Relaxed structures: amorphous C40B30N30 at 3.336 g/cm³

A learned potential made each cell by melting and quenching, and DFT then relaxed it at 0 K.

A cell of the glass, at a fixed density (30 B, 40 C and 30 N atoms), relaxed in r2SCAN+rVV10:
100
Lattice="8.4797 0 0 0 8.4797 0 0 0 8.4797" pbc="T T T"
C 2.251 3.176 0.037
B 0.331 0.822 0.116
N 5.773 5.877 0.237
C 2.103 6.783 0.221
C 2.045 4.486 0.514
B 7.04 5.093 0.528
N 8.29 5.976 0.588
C 1.901 0.951 0.665
B 0.466 4.414 0.757
B 4.297 7.952 0.833
C 5.338 1.671 0.948
C 4.245 4.068 1.035
C 2.419 2.248 1.087
C 6.809 2.25 1.138
B 4.067 2.559 1.118
B 0.919 6.528 1.249
B 6.777 8.226 1.201
C 3.07 7.232 1.26
N 7.698 0.979 1.393
N 5.309 0.258 1.546
C 2.98 4.724 1.661
N 2.336 8.455 1.66
B 5.954 6.052 1.833
N 6.582 4.612 1.882
N 0.42 3.732 2.13
C 3.292 6.131 2.235
C 1.831 2.822 2.334
B 7.257 3.341 2.342
B 5.094 4.338 2.295
N 6.82 7.18 2.332
N 4.693 5.838 2.637
N 1.035 6.31 2.669
C 7.877 1.051 2.834
C 2.772 3.849 2.896
B 2.316 0.39 2.96
B 5.847 8.191 3.104
B 0.626 4.87 3.185
C 1.756 1.756 3.331
C 4.234 3.49 3.319
C 2.341 6.568 3.399
B 7.832 6.689 3.405
C 0.408 1.375 3.617
C 6.706 0.843 3.671
N 6.906 3.182 3.739
N 1.874 4.411 3.944
N 2.513 7.892 3.917
C 4.654 2.444 4.111
N 8.022 5.294 4.094
B 4.734 6.156 4.091
N 5.185 7.466 4.193
C 6.123 2.152 4.278
C 2.453 5.61 4.532
N 8.009 7.424 4.573
C 2.28 2.087 4.687
B 7.3 4.134 4.728
B 7.501 0.19 4.917
C 3.731 1.773 4.867
N 3.812 5.314 4.893
N 0.241 1.174 5.067
B 1.571 3.466 5.103
B 0.082 6.325 5.296
C 2.574 8.317 5.318
C 1.648 1.041 5.528
B 5.255 8.119 5.516
C 3.919 0.574 5.65
N 6.145 4.569 5.64
N 0.058 3.564 5.697
C 1.623 6.103 5.702
C 6.464 1.976 5.783
N 6.468 0.49 5.979
B 8.015 2.199 6.005
B 6.411 5.833 6.12
B 3.802 4.514 6.199
N 2.33 3.927 6.304
C 2.446 7.225 6.278
N 5.405 6.826 6.397
N 7.79 6.001 6.594
C 5.249 3.96 6.731
C 1.534 5.081 6.81
C 1.999 1.545 6.869
B 0.011 4.607 6.861
B 3.895 6.763 6.885
C 5.877 2.662 7.094
C 2.219 2.854 7.206
B 4.076 0.688 7.329
B 6.677 0.633 7.443
N 3.661 5.443 7.472
N 7.943 1.683 7.583
C 1.887 7.77 7.585
N 0.504 8.067 7.657
C 2.487 0.634 7.828
B 8.05 6.984 7.777
B 5.687 7.097 7.841
C 5.279 1.532 7.866
N 4.385 7.812 7.922
C 2.331 5.488 8.005
C 7.167 2.759 8.154
N 7.854 4.025 8.187
B 4.818 4.797 8.195
N 6.853 7.858 8.22

A cell of the glass, at a fixed density (30 B, 40 C and 30 N atoms), relaxed in r2SCAN+rVV10:
100
Lattice="8.4797 0 0 0 8.4797 0 0 0 8.4797" pbc="T T T"
C 6.409 7.177 0.065
C 5.23 3.26 0.167
C 3.939 5.285 0.3
N 3.448 0.628 0.415
C 0.871 1.18 0.486
B 6.475 5.638 0.49
C 1.598 7.315 0.594
B 3.081 7.788 0.688
C 0.363 8.254 0.726
N 1.536 4.711 0.933
N 6.081 0.808 0.973
C 7.961 3.199 1.238
B 0.084 4.638 1.162
C 6.482 7.968 1.34
B 2.016 3.239 1.351
C 0.71 2.242 1.554
C 1.624 6.1 1.553
C 5.355 3.001 1.667
C 4.037 5.249 1.769
C 7.98 7.999 1.915
C 5.451 1.544 2.134
C 6.738 3.429 2.099
B 5.349 6.014 2.142
N 5.606 7.451 2.327
C 4.294 3.831 2.381
B 6.718 5.033 2.37
C 2.844 5.91 2.426
B 0.31 6.664 2.496
C 3.095 2.987 2.599
N 8.109 5.343 2.594
N 4.303 0.946 2.709
N 3.133 7.283 2.699
C 3.129 1.552 2.788
C 0.732 1.522 3.02
B 4.382 7.991 3.04
C 7.926 0.568 3.052
C 2.01 0.861 3.195
B 6.581 1.378 3.289
C 2.074 3.615 3.33
B 2.049 7.867 3.436
N 5.851 5.554 3.477
C 0.851 2.876 3.583
B 6.856 3.187 3.638
C 2.418 5.018 3.689
B 4.82 4.416 3.817
B 6.112 7.104 3.793
N 8.267 3.473 4.027
C 8.368 4.892 4.011
C 0.943 6.945 3.958
C 7.356 8.131 4.268
N 5.684 3.404 4.392
C 1.233 5.516 4.405
N 4.848 7.608 4.474
N 3.625 4.973 4.609
N 6.475 0.778 4.775
C 0.068 7.559 5.021
N 4.223 1.598 5.261
B 4.148 6.614 5.339
B 5.075 0.332 5.411
B 7.502 5.235 5.394
B 5.103 2.792 5.596
N 0.814 0.052 5.704
N 2.261 2.854 5.669
B 7.174 1.559 5.82
C 3 1.73 5.758
N 2.937 7.155 5.846
B 3.14 4.188 5.86
B 1.115 5.238 5.974
N 8.269 6.32 6.013
B 0.151 1.186 6.229
C 6.395 2.73 6.429
B 0.953 2.752 6.362
N 6.743 4.281 6.421
N 5.22 6.239 6.42
B 2.025 8.128 6.38
N 4.333 3.689 6.548
N 0.429 4.034 6.539
N 2.669 0.923 6.843
N 2.398 5.062 6.827
N 5.013 0.055 6.937
B 5.363 4.844 6.874
B 2.748 6.465 7.097
C 7.479 0.647 7.391
C 7.851 4.212 7.439
B 0.036 6.63 7.454
C 5.183 7.232 7.509
B 4.052 0.971 7.608
N 1.499 7.04 7.667
B 0.105 1.785 7.815
C 4.095 2.751 7.828
C 6.319 2.594 7.914
C 7.754 7.802 8.003
C 6.422 1.213 8.237
B 2.535 4.492 8.231
C 7.689 2.998 8.271
N 3.851 6.721 8.287
B 2.28 1.397 8.378
N 2.734 2.95 8.4
N 5.297 4.756 8.379
N 7.909 5.336 8.371

A cell of the glass, at a fixed density (30 B, 40 C and 30 N atoms), relaxed in r2SCAN+rVV10:
100
Lattice="8.4797 0 0 0 8.4797 0 0 0 8.4797" pbc="T T T"
N 3.134 4.444 0.015
B 4.556 3.825 0.108
B 6.367 5.396 0.289
C 1.964 0.991 0.376
N 4.203 2.423 0.481
C 5.423 0.273 0.563
N 0.757 4.64 0.698
B 2.175 6.69 0.846
C 4.1 0.062 0.908
B 2.123 4.215 0.946
N 5.618 4.335 1.007
C 8.174 7.471 0.975
B 4.631 6.935 1.124
C 8.153 1.475 1.168
N 7.403 6.176 1.318
N 1.024 7.208 1.495
N 3.359 6.412 1.585
B 0.067 5.281 1.695
C 7.676 0.204 1.764
C 2.043 1.003 1.839
C 4.302 2.073 1.845
C 6.165 0.306 1.868
C 3.506 0.814 2.097
C 0.064 2.441 2.076
C 2.527 3.746 2.43
B 5.5 4.073 2.375
N 5.594 7.466 2.431
B 1.565 2.398 2.463
C 1.321 8.14 2.537
C 5.622 1.609 2.582
B 6.683 6.475 2.605
C 3.945 3.27 2.661
N 6.369 2.831 3.028
C 7.725 2.946 2.982
B 3.071 6.285 3.024
C 2.075 4.939 3.066
C 0.569 5.034 3.116
C 8.416 8.425 3.085
N 6.171 5.17 3.244
C 2.34 7.6 3.483
B 3.296 0.358 3.595
C 7.677 7.195 3.674
C 8.32 3.884 3.901
B 5.219 7.511 3.937
C 5.12 1.527 4.004
C 1.451 2.149 4.03
C 3.973 2.608 3.991
B 0.267 1.073 4.057
N 8.433 6.013 4.078
N 4.243 6.264 4.205
B 7.281 4.972 4.325
C 4.56 0.272 4.42
N 2.772 1.719 4.419
B 5.171 5.093 4.398
B 5.948 2.713 4.647
N 4.64 3.613 4.839
C 2.001 7.086 4.801
N 6.636 7.532 4.779
C 0.829 3.249 4.868
C 0.953 6.025 5.105
N 8.11 1.006 5.303
C 3.388 6.473 5.393
B 1.53 4.609 5.531
N 6.296 5.255 5.49
B 1.107 8.004 5.66
B 6.977 0.202 5.763
C 4.279 0.387 5.853
B 2.952 1.319 5.898
B 8.263 2.38 5.885
N 6.851 2.929 5.88
N 3.097 5.112 5.996
B 6.38 6.607 5.972
N 0.344 6.834 6.117
B 3.983 3.788 6.182
C 3.967 7.473 6.419
N 5.541 0.878 6.529
N 1.874 0.297 6.582
B 6.439 4.285 6.609
N 2.893 2.56 6.76
B 5.91 2.364 6.96
N 1.226 4.425 6.994
B 1.525 3.037 7.126
N 5.087 3.682 7.145
C 5.309 7.09 7.174
N 0.356 2.124 7.334
C 2.82 7.822 7.301
C 7.208 8.14 7.27
B 2.525 5.186 7.398
C 0.576 6.632 7.469
B 0.961 0.754 7.72
N 7.23 4.901 7.657
C 5.858 8.456 7.671
B 0.175 5.065 7.833
N 2.069 6.636 7.815
C 8.327 7.784 8.036
B 3.199 1.876 8.14
N 6.625 2.167 8.236
C 3.148 0.255 8.36
C 7.844 2.048 8.359
N 5.246 6.326 8.358

A cell of the glass, at a fixed density (30 B, 40 C and 30 N atoms), relaxed in r2SCAN+rVV10:
100
Lattice="8.4797 0 0 0 8.4797 0 0 0 8.4797" pbc="T T T"
C 5.562 6.822 0.012
C 2.805 0.41 0.07
N 0.171 2.67 0.195
B 3.081 5.184 0.153
B 7.896 6.418 0.199
N 6.445 3.668 0.487
B 1.89 7.621 0.536
B 5.92 0.919 0.644
C 4.548 1.592 0.602
N 0.072 5.158 0.726
N 4.255 4.668 0.76
N 2.93 6.613 0.871
C 5.879 7.835 1.005
C 8.292 0.047 1.374
C 3.652 0.812 1.364
N 7.379 7.384 1.398
B 7.36 4.54 1.582
B 5.968 2.955 1.678
B 0.329 2.495 1.775
N 1.092 8.035 1.798
C 4.569 8.106 1.919
C 6.505 1.605 2.026
C 3.878 4.348 2.02
B 0.9 4.938 2.046
C 7.91 1.188 2.213
C 3.554 6.954 2.167
C 1.751 2.597 2.387
C 2.335 4.035 2.38
B 2.675 1.415 2.458
N 4.802 3.334 2.458
N 8.31 3.776 2.452
N 6.684 5.475 2.629
C 4.115 5.7 2.764
N 0.573 6.154 2.841
B 7.695 6.65 2.757
C 1.7 0.13 2.898
B 5.525 6.167 2.938
C 5.016 0.075 3.276
C 5.777 1.352 3.325
C 2.787 7.709 3.318
B 4.663 2.352 3.469
C 7.813 0.644 3.717
C 5.786 7.46 3.813
N 3.426 1.695 3.91
C 1.172 2.42 3.941
C 2.533 4.194 3.86
C 7.302 7.671 3.891
B 0.143 3.653 3.956
C 3.718 5.106 4.008
C 3.756 0.168 4.082
B 0.852 0.895 4.118
B 1.117 6.119 4.191
N 6.796 1.423 4.328
B 6.293 4.946 4.332
N 2.384 6.799 4.259
N 1.322 4.656 4.519
C 2.52 2.762 4.558
N 4.753 4.558 4.588
N 7.334 3.963 4.737
C 5.324 7.229 5.217
B 6.735 2.575 5.256
C 7.531 7.141 5.318
C 6.386 6.067 5.443
N 3.889 8.009 5.37
N 0.418 6.77 5.532
C 0.817 0.692 5.647
B 2.646 7.179 5.612
N 5.339 2.598 5.771
B 4.45 3.749 5.794
B 1.835 4.481 5.934
N 2.86 3.29 5.963
B 7.678 4.227 6.244
C 1.235 7.908 6.226
C 5.77 8.083 6.238
N 7.03 8.139 6.316
N 2.54 5.851 6.372
N 7.691 2.718 6.495
B 4.461 0.263 6.636
C 0.105 1.569 6.61
C 6.367 5.285 6.723
N 0.54 4.643 6.823
B 5.164 1.79 6.938
B 0.972 6.073 6.853
C 4.912 4.738 6.951
C 3.703 5.646 7.217
C 7.523 0.571 7.251
B 2.869 2.816 7.682
N 3.693 8.181 7.712
N 6.494 1.395 7.825
C 0.899 7.374 7.786
C 6.588 6.168 7.902
N 2.211 1.542 7.958
C 0.835 1.557 7.97
N 4.338 2.503 8.08
B 7.26 2.704 8.065
B 4.033 6.87 8.208
B 0.103 0.2 8.311
N 2.217 4.015 8.349
B 5.097 4.016 8.339
B 0.754 4.11 8.261

A cell of the glass, at a fixed density (30 B, 40 C and 30 N atoms), relaxed in r2SCAN+rVV10:
100
Lattice="8.4797 0 0 0 8.4797 0 0 0 8.4797" pbc="T T T"
N 5.193 4.492 0.104
B 0.468 6.914 0.053
N 1.74 7.66 0.257
N 2.784 4.33 0.472
C 5.821 2.075 0.572
B 6.71 4.799 0.571
B 2.503 2.818 0.744
N 8.392 2.318 0.804
N 4.134 6.576 0.753
N 6.681 6.315 0.857
B 4.066 4.975 0.983
B 1.619 5.034 1.088
B 5.463 6.93 1.211
B 2.815 7.272 1.251
C 7.956 6.79 1.4
C 1.087 2.666 1.474
B 7.044 2.509 1.571
C 4.777 1.776 1.73
C 4.496 0.42 1.79
N 5.585 8.148 1.795
N 8.051 8.178 1.844
N 3.241 0.067 1.929
N 3.488 2.396 1.912
N 0.926 4.013 1.946
N 6.828 4.013 1.922
N 2.134 6.18 1.933
B 6.817 0.087 2.545
C 0.659 0.152 2.541
N 4.17 4.81 2.455
N 1.173 1.563 2.598
B 8.1 4.405 2.63
N 8.18 5.956 2.673
B 2.705 1.269 2.781
C 6.919 1.587 2.94
B 5.708 4.368 2.948
B 3.76 3.448 3.019
B 3.141 5.815 3.039
B 1.086 6.391 3.002
B 5.476 1.814 3.322
B 1.494 4.096 3.357
N 1.245 7.817 3.374
N 5.097 3.179 3.744
N 2.604 3.357 3.843
N 3.769 6.953 3.826
N 1.74 5.439 3.86
B 7.28 6.247 3.943
N 6.744 7.662 3.851
B 0.555 2.179 3.961
N 0.163 3.702 3.996
N 6.189 5.257 3.965
N 7.768 1.469 4.192
B 5.274 7.807 4.29
B 2.484 7.876 4.364
C 2.739 0.917 4.458
C 5.158 0.887 4.585
B 7.368 0.042 4.9
B 0.741 4.793 4.993
C 5.297 5.123 5.024
C 4.096 6.165 5.034
C 1.579 1.743 5.068
C 2.489 3.106 5.22
C 4.974 3.522 5.155
C 3.933 1.263 5.276
C 8.235 5.913 5.42
C 7.482 1.805 5.615
N 1.995 7 5.584
C 5.014 7.103 5.6
C 6.277 0.896 5.678
C 3.805 2.752 5.703
C 0.688 7.013 5.678
B 2.829 5.761 5.825
C 1.923 4.363 5.962
C 0.03 8.226 5.954
C 0.654 1.105 6.111
C 7.361 3.039 6.297
C 6.01 3.503 6.37
C 5.943 5.005 6.353
C 7.227 5.693 6.624
C 4.102 0.935 6.801
C 5.54 0.505 6.948
B 1.332 3.381 6.975
N 8.324 3.522 7.027
C 5.46 7.426 6.961
C 3.773 2.395 7.187
N 3.455 5.795 7.2
C 6.84 6.932 7.199
B 4.815 5.151 7.371
C 7.945 7.805 7.427
C 1.31 1.207 7.533
N 3.385 8.408 7.501
C 2.286 2.378 7.726
B 2.281 5.001 7.687
C 2.13 0.048 7.85
B 7.983 4.771 7.813
B 4.084 7.071 7.774
B 5.152 3.055 7.918
C 7.525 0.543 8.097
C 6.24 0.962 8.186
N 0.881 5.466 8.229
C 0.102 1.355 8.436

A cell of the glass, at a fixed density (30 B, 40 C and 30 N atoms), relaxed in r2SCAN+rVV10:
100
Lattice="8.4797 0 0 0 8.4797 0 0 0 8.4797" pbc="T T T"
B 1.436 2.967 0.255
N 4.315 0.666 0.364
C 7.661 7.571 0.393
C 7.756 0.652 0.54
B 6.433 1.825 0.489
B 3.189 4.578 0.458
N 7.111 3.209 0.599
C 6.259 6.966 0.691
N 2.272 2.002 0.818
N 1.538 4.298 0.764
B 4.667 3.354 0.946
B 5.182 8.032 0.919
C 0.268 6.592 1.027
C 2.727 7.177 0.965
C 8.458 0.904 1.744
N 5.41 2.28 1.653
N 3.885 4.194 1.653
C 6.499 6.066 1.802
C 1.396 7.284 1.773
B 4.446 1.238 1.916
C 7.418 3.309 2.026
C 7.899 5.872 2.043
N 1.198 0.347 2.16
B 2.135 1.702 2.232
B 1.198 4.164 2.311
C 3.811 7.449 2.334
N 5.105 8.443 2.26
C 8.321 2.148 2.483
N 8.169 4.507 2.528
N 1.15 2.699 2.818
C 6.06 2.818 2.804
C 5.711 5.669 2.766
B 3.505 4.772 2.923
C 4.378 6.181 2.968
N 3.399 1.492 3.081
N 2.084 4.901 3.111
N 1.197 7.021 3.199
B 8.093 6.818 3.293
N 7.399 8.121 3.257
B 5.998 0.135 3.471
B 3.486 0.082 3.697
C 6.405 1.735 3.829
B 1.204 8.373 3.772
C 7.929 1.746 3.913
C 5.363 3.63 4.02
C 6.105 4.879 4.034
B 1.876 5.981 3.973
B 7.698 4.761 4.112
C 8.266 0.342 4.151
N 3.898 3.889 4.192
B 0.71 2.69 4.346
C 4.548 6.649 4.374
B 3.356 2.459 4.455
N 4.801 8.119 4.46
C 7.968 6.216 4.713
N 2.382 8.461 4.764
N 0.177 3.913 4.913
N 3.187 6.201 4.852
C 5.703 2.477 4.954
N 1.935 2.35 5.141
C 5.582 5.818 5.143
C 0.807 6.034 5.34
N 4.442 1.941 5.496
C 3.474 4.872 5.473
B 8.131 0.551 5.626
C 0.99 4.69 5.571
C 6.859 6.437 5.671
B 2.739 7.309 5.734
B 4.746 0.255 5.859
B 2.074 1.049 5.856
C 6.594 2.581 6.101
C 4.675 5.267 6.234
C 2.224 4.458 6.37
N 1.55 6.725 6.403
N 0.799 0.553 6.533
C 7.149 1.322 6.494
B 1.929 2.914 6.612
B 6.658 7.589 6.724
N 3.784 7.742 6.674
C 5.929 0.444 6.836
N 6.627 3.59 6.897
N 2.823 1.707 7.067
B 4.238 2.273 7.087
C 7.238 5.996 7.128
B 5.389 4.472 7.347
C 4.345 6.457 7.284
B 0.946 7.752 7.268
C 1.994 5.674 7.374
N 7.924 7.307 7.49
B 8.363 1.366 7.553
N 0.506 2.757 7.587
N 8.105 4.99 7.702
C 5.296 1.321 7.914
C 7.712 3.694 7.867
B 5.815 6.133 7.913
N 4.308 3.565 8
C 3.185 5.984 8.244
B 2.831 0.987 8.386
C 2.22 8.073 8.371
B 0.83 5.431 8.457
